Relaxed structures: Fm-3m PtIn2(111) on F-43m BeS(111)A

7 cells of PtIn2(111) on 12 of BeS(111)A, with [12-3] along [2-1-1]; the film is strained by −0.3% and −0.3% in the plane and +0.5% along its normal. The learned potential PET-MAD placed the film on the substrate, for up to three pairs of terminations. DFT then relaxed up to 6 Å on each side of the interface, with the rest of the substrate held and the rest of the film rigid, and the same atoms of each slab alone.

The interface (96 Be, 56 In, 28 Pt and 96 S atoms), relaxed in r2SCAN+rVV10:
276
Lattice="10.3196 5.9581 0 -10.3196 5.9581 0 0 0 50.4" pbc="T T F"
Be 1.72 2.975 7.39
Be -1.72 8.934 7.39
Be 5.16 8.934 7.39
S -1.72 0.992 7.829
S -5.159 6.95 7.829
S 1.72 6.95 7.829
S 1.72 1.044 7.857
S -3.487 3.945 7.851
S 0.045 3.944 7.85
S 3.393 3.945 7.851
S -1.719 7.002 7.857
S 5.16 7.002 7.857
S -3.395 9.902 7.85
S -0.047 9.902 7.851
S 3.485 9.902 7.85
Be -1.723 4.962 8.539
Be 5.157 4.962 8.539
Be 1.717 10.921 8.539
Be -3.335 1.925 8.655
Be -0.105 1.925 8.656
Be -5.161 5.085 8.653
Be 1.718 5.085 8.653
Be 8.598 5.085 8.653
Be -6.774 7.883 8.655
Be -3.545 7.883 8.656
Be 0.105 7.883 8.655
Be 3.335 7.883 8.656
S -1.719 4.962 10.649
S 5.161 4.962 10.649
S 1.721 10.92 10.649
S -3.439 1.986 10.735
S 0 1.985 10.736
S 3.441 1.986 10.735
S -5.159 4.966 10.734
S 1.721 4.966 10.734
S 8.601 4.966 10.734
S -3.44 7.943 10.736
S 0.001 7.944 10.735
S 3.439 7.943 10.736
Be -0.003 0.001 11.41
Be -5.16 2.979 11.417
Be -1.72 2.973 11.411
Be 1.72 2.979 11.417
Be -6.876 5.96 11.41
Be -3.443 5.96 11.41
Be 0.004 5.96 11.41
Be 3.437 5.96 11.41
Be 6.884 5.961 11.41
Be -5.16 8.931 11.411
Be -1.72 8.937 11.417
Be 1.72 8.931 11.411
S 0 0 13.506
S -5.16 2.979 13.506
S -1.72 2.979 13.506
S 1.72 2.979 13.506
S 5.16 2.979 13.506
S -6.88 5.958 13.506
S -3.44 5.958 13.506
S 0 5.958 13.506
S 3.44 5.958 13.506
S 6.88 5.958 13.506
S -1.72 8.937 13.506
S 1.72 8.937 13.506
Be -1.72 0.993 14.208
Be 1.72 0.993 14.208
Be -6.88 3.972 14.208
Be -3.44 3.972 14.208
Be 0 3.972 14.208
Be 3.44 3.972 14.208
Be 6.88 3.972 14.208
Be -5.16 6.951 14.208
Be -1.72 6.951 14.208
Be 1.72 6.951 14.208
Be 5.16 6.951 14.208
Be 0 9.93 14.208
S -1.72 0.993 16.314
S 1.72 0.993 16.314
S -6.88 3.972 16.314
S -3.44 3.972 16.314
S 0 3.972 16.314
S 3.44 3.972 16.314
S 6.88 3.972 16.314
S -5.16 6.951 16.314
S -1.72 6.951 16.314
S 1.72 6.951 16.314
S 5.16 6.951 16.314
S 0 9.93 16.314
Be -3.44 1.986 17.017
Be 0 1.986 17.017
Be 3.44 1.986 17.017
Be -8.6 4.965 17.017
Be -5.16 4.965 17.017
Be -1.72 4.965 17.017
Be 1.72 4.965 17.017
Be 5.16 4.965 17.017
Be 8.6 4.965 17.017
Be -3.44 7.944 17.017
Be 0 7.944 17.017
Be 3.44 7.944 17.017
S -3.44 1.986 19.123
S 0 1.986 19.123
S 3.44 1.986 19.123
S -8.6 4.965 19.123
S -5.16 4.965 19.123
S -1.72 4.965 19.123
S 1.72 4.965 19.123
S 5.16 4.965 19.123
S 8.6 4.965 19.123
S -3.44 7.944 19.123
S 0 7.944 19.123
S 3.44 7.944 19.123
Be 0 0 19.825
Be -5.16 2.979 19.825
Be -1.72 2.979 19.825
Be 1.72 2.979 19.825
Be 5.16 2.979 19.825
Be -6.88 5.958 19.825
Be -3.44 5.958 19.825
Be 0 5.958 19.825
Be 3.44 5.958 19.825
Be 6.88 5.958 19.825
Be -1.72 8.937 19.825
Be 1.72 8.937 19.825
S 0 0 21.932
S -5.16 2.979 21.932
S -1.72 2.979 21.932
S 1.72 2.979 21.932
S 5.16 2.979 21.932
S -6.88 5.958 21.932
S -3.44 5.958 21.932
S 0 5.958 21.932
S 3.44 5.958 21.932
S 6.88 5.958 21.932
S -1.72 8.937 21.932
S 1.72 8.937 21.932
Be -1.72 0.993 22.634
Be 1.72 0.993 22.634
Be -6.88 3.972 22.634
Be -3.44 3.972 22.634
Be 0 3.972 22.634
Be 3.44 3.972 22.634
Be 6.88 3.972 22.634
Be -5.16 6.951 22.634
Be -1.72 6.951 22.634
Be 1.72 6.951 22.634
Be 5.16 6.951 22.634
Be 0 9.93 22.634
S -3.443 3.966 24.728
S 0 3.97 24.72
S 3.462 3.987 24.744
S -8.595 6.949 24.726
S 5.158 6.942 24.74
S 8.602 6.922 24.746
S -5.154 6.952 24.738
S -1.745 6.96 24.744
S 1.718 6.953 24.727
S -0.006 9.932 24.738
S 3.439 9.928 24.723
S -3.439 9.929 24.785
Be -0.004 1.969 25.437
Be 3.451 1.997 25.382
Be -5.157 4.97 25.443
Be -1.732 4.973 25.437
Be 1.734 4.968 25.437
Be -0.017 7.945 25.383
Be 3.444 7.937 25.444
Be 6.884 7.925 25.386
Be 1.711 10.921 25.442
Be 5.173 4.983 25.514
Be -3.465 7.943 25.512
Be -1.708 10.899 25.515
S -0.025 1.895 27.536
S -3.424 1.998 27.524
S 3.416 1.989 27.518
S -1.784 5.026 27.536
S 1.807 4.983 27.537
S 0.005 7.915 27.519
S -5.119 5.02 27.557
S 3.467 7.876 27.56
S 1.648 10.928 27.557
Be -5.212 3.041 27.697
Be 1.603 3.016 27.656
Be -1.625 3.055 27.663
S 5.225 5.006 27.654
Be 0.02 5.832 27.653
Be -6.912 5.877 27.689
S -3.516 7.972 27.651
Be 1.801 8.946 27.689
S -1.711 10.835 27.657
Be 5.113 3.07 28.392
Be 6.99 5.939 28.391
Be -1.785 8.837 28.387
In 4.792 5.658 30.142
In -3.846 7.223 30.131
In -0.879 10.875 30.132
In 1.969 2.228 30.414
In -2.444 3.119 30.406
In 0.535 6.489 30.413
In 3.463 9.901 30.489
Pt 4.524 3.037 30.885
Pt 7.298 6.446 30.887
Pt -1.458 8.306 30.878
Pt 0.012 3.942 31.212
Pt -4.393 4.782 31.216
Pt -8.821 5.664 31.211
Pt 2.943 7.345 31.215
In -3.427 9.898 31.899
In -0.563 1.343 32.01
In 2.549 4.743 32.016
In -1.948 5.743 32.008
In -6.327 6.538 32.035
In 5.434 8.137 32.021
In 0.932 9.068 32.026
In 4.456 3.081 33.783
In 7.375 6.477 33.78
In -1.469 8.216 33.778
In 0.021 3.945 33.908
In -4.402 4.785 33.92
In -8.825 5.654 33.917
In 2.952 7.351 33.922
Pt -3.422 9.904 34.715
Pt -0.492 1.394 34.762
Pt 2.495 4.786 34.77
Pt -1.947 5.675 34.763
Pt -6.369 6.508 34.786
Pt 5.427 8.187 34.777
Pt 0.985 9.057 34.774
In 1.983 2.254 35.706
In -2.439 3.105 35.706
In 4.932 5.659 35.706
In 0.509 6.51 35.706
In -3.913 7.361 35.706
In 3.458 9.914 35.706
In -0.965 10.766 35.706
In -0.473 1.403 37.544
In 2.475 4.807 37.544
In -1.948 5.658 37.544
In -6.37 6.509 37.544
In 5.424 8.212 37.544
In 1.001 9.063 37.544
In -3.422 9.914 37.544
Pt 1.985 2.254 38.477
Pt -2.438 3.106 38.477
Pt 4.933 5.659 38.477
Pt 0.511 6.51 38.477
Pt -3.912 7.361 38.477
Pt 3.459 9.915 38.477
Pt -0.964 10.766 38.477
In 4.442 3.107 39.403
In 0.02 3.958 39.403
In -4.403 4.809 39.403
In -8.826 5.66 39.403
In 7.391 6.511 39.403
In 2.968 7.362 39.403
In -1.455 8.214 39.403
In 1.985 2.254 41.235
In -2.437 3.105 41.235
In 4.934 5.658 41.235
In 0.511 6.509 41.235
In -3.912 7.361 41.235
In 3.46 9.914 41.235
In -0.963 10.765 41.235
Pt 4.442 3.104 42.173
Pt 0.02 3.955 42.173
Pt -4.403 4.806 42.173
Pt -8.826 5.657 42.173
Pt 7.391 6.508 42.173
Pt 2.968 7.359 42.173
Pt -1.454 8.211 42.173
In -0.472 1.402 43.018
In 2.477 4.807 43.018
In -1.946 5.658 43.018
In -6.368 6.509 43.018
In 5.426 8.211 43.018
In 1.003 9.063 43.018
In -3.42 9.914 43.018

The strained slab of Fm-3m PtIn2(111) alone (56 In and 28 Pt atoms), relaxed in r2SCAN+rVV10:
84
Lattice="10.3196 5.9581 0 -10.3196 5.9581 0 0 0 25.92" pbc="T T F"
In 1.987 2.227 6.533
In -2.436 3.078 6.533
In 4.936 5.631 6.533
In 0.513 6.482 6.533
In -3.91 7.333 6.533
In 3.461 9.887 6.533
In -0.961 10.738 6.533
Pt 4.438 3.073 7.428
Pt 0.015 3.924 7.428
Pt -4.408 4.775 7.428
Pt -8.831 5.626 7.428
Pt 7.386 6.478 7.428
Pt 2.963 7.329 7.428
Pt -1.459 8.18 7.428
In -0.481 1.369 8.338
In 2.468 4.774 8.338
In -1.955 5.625 8.338
In -6.377 6.476 8.338
In 5.416 8.178 8.338
In 0.994 9.03 8.338
In -3.429 9.881 8.338
In 4.436 3.074 10.174
In 0.013 3.925 10.174
In -4.41 4.776 10.174
In -8.832 5.627 10.174
In 7.384 6.478 10.174
In 2.961 7.329 10.174
In -1.461 8.181 10.174
Pt -0.478 1.377 11.099
Pt 2.47 4.782 11.099
Pt -1.953 5.633 11.099
Pt -6.375 6.484 11.099
Pt 5.418 8.186 11.099
Pt 0.996 9.037 11.099
Pt -3.427 9.889 11.099
In 1.979 2.233 12.033
In -2.443 3.084 12.033
In 4.928 5.638 12.033
In 0.505 6.489 12.033
In -3.918 7.34 12.033
In 3.453 9.894 12.033
In -0.969 10.745 12.033
In -0.478 1.382 13.871
In 2.471 4.786 13.871
In -1.952 5.638 13.871
In -6.375 6.489 13.871
In 5.419 8.191 13.871
In 0.997 9.042 13.871
In -3.426 9.893 13.871
Pt 1.98 2.234 14.804
Pt -2.442 3.085 14.804
Pt 4.929 5.638 14.804
Pt 0.506 6.489 14.804
Pt -3.916 7.341 14.804
Pt 3.455 9.894 14.804
Pt -0.968 10.745 14.804
In 4.438 3.086 15.73
In 0.015 3.937 15.73
In -4.407 4.788 15.73
In -8.83 5.639 15.73
In 7.387 6.491 15.73
In 2.964 7.342 15.73
In -1.459 8.193 15.73
In 1.981 2.233 17.562
In -2.442 3.084 17.562
In 4.929 5.638 17.562
In 0.507 6.489 17.562
In -3.916 7.34 17.562
In 3.455 9.893 17.562
In -0.967 10.744 17.562
Pt 4.438 3.083 18.5
Pt 0.016 3.934 18.5
Pt -4.407 4.785 18.5
Pt -8.83 5.636 18.5
Pt 7.387 6.488 18.5
Pt 2.964 7.339 18.5
Pt -1.459 8.19 18.5
In -0.476 1.381 19.345
In 2.473 4.786 19.345
In -1.95 5.637 19.345
In -6.373 6.488 19.345
In 5.421 8.191 19.345
In 0.998 9.042 19.345
In -3.424 9.893 19.345

The interface (96 Be, 56 In, 28 Pt and 96 S atoms), relaxed in r2SCAN+rVV10:
276
Lattice="10.3196 5.9581 0 -10.3196 5.9581 0 0 0 50.4" pbc="T T F"
S -3.441 3.955 7.109
S 3.438 3.955 7.109
S -8.584 6.958 7.111
S -5.172 6.956 7.11
S -1.704 6.958 7.111
S 1.708 6.956 7.11
S 5.176 6.958 7.111
S 8.588 6.956 7.11
S -0.001 9.913 7.109
Be -3.437 1.986 7.89
Be -6.877 7.944 7.89
Be 0.003 7.944 7.89
Be 0.001 1.561 7.953
Be -4.795 5.174 7.955
Be -2.087 5.174 7.951
Be 2.085 5.174 7.955
Be 4.793 5.174 7.951
Be -3.439 7.519 7.953
Be 3.441 7.519 7.953
Be -1.355 11.132 7.955
Be 1.353 11.132 7.951
S -3.44 1.985 9.998
S -0.001 2.005 9.973
S 3.44 1.985 9.998
S -8.583 4.955 9.972
S -5.178 4.955 9.976
S -1.704 4.955 9.972
S 1.702 4.955 9.976
S 5.176 4.955 9.972
S 8.582 4.954 9.976
S 0 7.943 9.998
S -3.44 7.963 9.973
S 3.439 7.963 9.973
Be 0 -0.001 10.689
Be -1.739 2.969 10.682
Be 1.738 2.967 10.683
Be 5.141 2.969 10.682
Be -6.882 5.979 10.682
Be -3.44 5.957 10.689
Be -0.002 5.979 10.682
Be 3.44 5.957 10.689
Be 6.878 5.979 10.682
Be -1.702 8.925 10.683
Be 1.701 8.927 10.682
Be 5.178 8.925 10.683
S 0 0 12.78
S -5.16 2.979 12.78
S -1.72 2.979 12.78
S 1.72 2.979 12.78
S 5.16 2.979 12.78
S -6.88 5.958 12.78
S -3.44 5.958 12.78
S 0 5.958 12.78
S 3.44 5.958 12.78
S 6.88 5.958 12.78
S -1.72 8.937 12.78
S 1.72 8.937 12.78
Be -1.72 0.993 13.482
Be 1.72 0.993 13.482
Be -6.88 3.972 13.482
Be -3.44 3.972 13.482
Be 0 3.972 13.482
Be 3.44 3.972 13.482
Be 6.88 3.972 13.482
Be -5.16 6.951 13.482
Be -1.72 6.951 13.482
Be 1.72 6.951 13.482
Be 5.16 6.951 13.482
Be 0 9.93 13.482
S -1.72 0.993 15.588
S 1.72 0.993 15.588
S -6.88 3.972 15.588
S -3.44 3.972 15.588
S 0 3.972 15.588
S 3.44 3.972 15.588
S 6.88 3.972 15.588
S -5.16 6.951 15.588
S -1.72 6.951 15.588
S 1.72 6.951 15.588
S 5.16 6.951 15.588
S 0 9.93 15.588
Be -3.44 1.986 16.29
Be 0 1.986 16.29
Be 3.44 1.986 16.29
Be -8.6 4.965 16.29
Be -5.16 4.965 16.29
Be -1.72 4.965 16.29
Be 1.72 4.965 16.29
Be 5.16 4.965 16.29
Be 8.6 4.965 16.29
Be -3.44 7.944 16.29
Be 0 7.944 16.29
Be 3.44 7.944 16.29
S -3.44 1.986 18.397
S 0 1.986 18.397
S 3.44 1.986 18.397
S -8.6 4.965 18.397
S -5.16 4.965 18.397
S -1.72 4.965 18.397
S 1.72 4.965 18.397
S 5.16 4.965 18.397
S 8.6 4.965 18.397
S -3.44 7.944 18.397
S 0 7.944 18.397
S 3.44 7.944 18.397
Be 0 0 19.099
Be -5.16 2.979 19.099
Be -1.72 2.979 19.099
Be 1.72 2.979 19.099
Be 5.16 2.979 19.099
Be -6.88 5.958 19.099
Be -3.44 5.958 19.099
Be 0 5.958 19.099
Be 3.44 5.958 19.099
Be 6.88 5.958 19.099
Be -1.72 8.937 19.099
Be 1.72 8.937 19.099
S 0 0 21.205
S -5.16 2.979 21.205
S -1.72 2.979 21.205
S 1.72 2.979 21.205
S 5.16 2.979 21.205
S -6.88 5.958 21.205
S -3.44 5.958 21.205
S 0 5.958 21.205
S 3.44 5.958 21.205
S 6.88 5.958 21.205
S -1.72 8.937 21.205
S 1.72 8.937 21.205
Be -1.72 0.993 21.908
Be 1.72 0.993 21.908
Be -6.88 3.972 21.908
Be -3.44 3.972 21.908
Be 0 3.972 21.908
Be 3.44 3.972 21.908
Be 6.88 3.972 21.908
Be -5.16 6.951 21.908
Be -1.72 6.951 21.908
Be 1.72 6.951 21.908
Be 5.16 6.951 21.908
Be 0 9.93 21.908
S 1.714 0.991 24.007
S -6.882 3.972 24.033
S -3.441 3.977 24.007
S -0.001 3.974 23.986
S 3.451 3.966 24.002
S 6.879 3.973 24.018
S 1.723 6.95 24.007
S 5.152 6.938 24.021
S 8.588 6.944 24.002
S -5.145 6.952 24.018
S -1.722 6.965 24.002
S -0.009 9.944 24.02
Be -0.02 1.993 24.688
Be 1.725 4.947 24.688
Be 5.165 4.944 24.748
Be -8.616 4.974 24.709
Be -5.147 4.973 24.705
Be -1.707 4.98 24.689
Be 8.578 4.971 24.749
Be -6.876 7.94 24.681
Be 3.439 7.929 24.708
Be 6.875 7.941 24.682
Be -3.425 7.96 24.747
Be -0.001 7.95 24.683
S -3.45 1.991 26.789
S -0.048 2 26.762
S 1.735 4.923 26.763
S -1.69 5.003 26.765
S -6.88 7.93 26.786
S 0.008 7.952 26.789
S 5.172 4.911 26.864
S -5.125 4.99 26.867
S 8.547 4.982 26.863
S 3.442 7.901 26.873
S -3.403 7.982 26.862
S 1.675 10.943 26.874
Be -5.165 2.987 27.221
Be -6.887 5.947 27.226
Be 1.727 8.939 27.233
Be 1.682 2.947 27.434
Be -1.733 3.034 27.44
Be 0.049 5.945 27.437
Be 3.459 5.811 27.601
Be -3.326 6.048 27.6
Be 6.824 5.976 27.569
Be 10.18 6.022 27.605
Be -5.152 8.88 27.569
Be -1.679 8.976 27.57
S -0.138 0.271 29.602
S 3.298 5.741 29.6
S -3.198 5.938 29.601
In 1.408 2.312 29.831
In -2.144 3.601 29.844
In 0.749 6.03 29.834
In 6.496 6.471 30.093
In -5.402 8.344 30.094
In -1.089 9.021 30.085
In -6.883 3.976 30.433
Pt -4.427 2.878 31.404
Pt 4.553 4.868 31.426
Pt 8.826 5.53 31.432
Pt -7.158 6.643 31.414
Pt -3.052 7.457 31.43
Pt 1.261 8.365 31.398
Pt 0.007 3.983 31.543
In -4.826 5.505 32.226
In 3.742 7.381 32.214
In 1.075 10.94 32.231
In -1.908 2.155 32.374
In 2.529 3.214 32.384
In -0.604 6.542 32.377
In -3.438 9.925 32.381
In -4.418 3.062 34.136
In 4.476 4.845 34.134
In 8.837 5.616 34.132
In -7.325 6.548 34.142
In -2.99 7.411 34.134
In 1.435 8.255 34.122
In 0.011 3.97 34.231
Pt 3.897 7.371 35.046
Pt -1.958 2.234 35.092
Pt 2.489 3.123 35.099
Pt -4.888 5.637 35.053
Pt -0.508 6.53 35.095
Pt 0.997 10.803 35.052
Pt -3.437 9.923 35.157
In 0.499 1.41 36.002
In -2.45 4.814 36.002
In 1.973 5.665 36.002
In 6.396 6.517 36.002
In -5.398 8.219 36.002
In -0.976 9.07 36.002
In 3.447 9.921 36.002
In -1.959 2.261 37.84
In 2.464 3.112 37.84
In -4.907 5.665 37.84
In -0.485 6.517 37.84
In 3.938 7.368 37.84
In -3.433 9.921 37.84
In 0.99 10.772 37.84
Pt 0.498 1.411 38.773
Pt -2.45 4.816 38.773
Pt 1.972 5.667 38.773
Pt 6.395 6.518 38.773
Pt -5.399 8.22 38.773
Pt -0.976 9.071 38.773
Pt 3.447 9.922 38.773
In -4.415 3.114 39.698
In 0.008 3.966 39.698
In 4.431 4.817 39.698
In 8.853 5.668 39.698
In -7.363 6.519 39.698
In -2.941 7.37 39.698
In 1.482 8.221 39.698
In 0.497 1.411 41.531
In -2.451 4.816 41.531
In 1.972 5.667 41.531
In 6.394 6.518 41.531
In -5.399 8.22 41.531
In -0.977 9.071 41.531
In 3.446 9.923 41.531
Pt -4.418 3.113 42.468
Pt 0.005 3.964 42.468
Pt 4.428 4.815 42.468
Pt 8.851 5.666 42.468
Pt -7.366 6.518 42.468
Pt -2.943 7.369 42.468
Pt 1.479 8.22 42.468
In -1.96 2.262 43.313
In 2.463 3.113 43.313
In -4.908 5.667 43.313
In -0.486 6.518 43.313
In 3.937 7.369 43.313
In -3.434 9.923 43.313
In 0.988 10.774 43.313
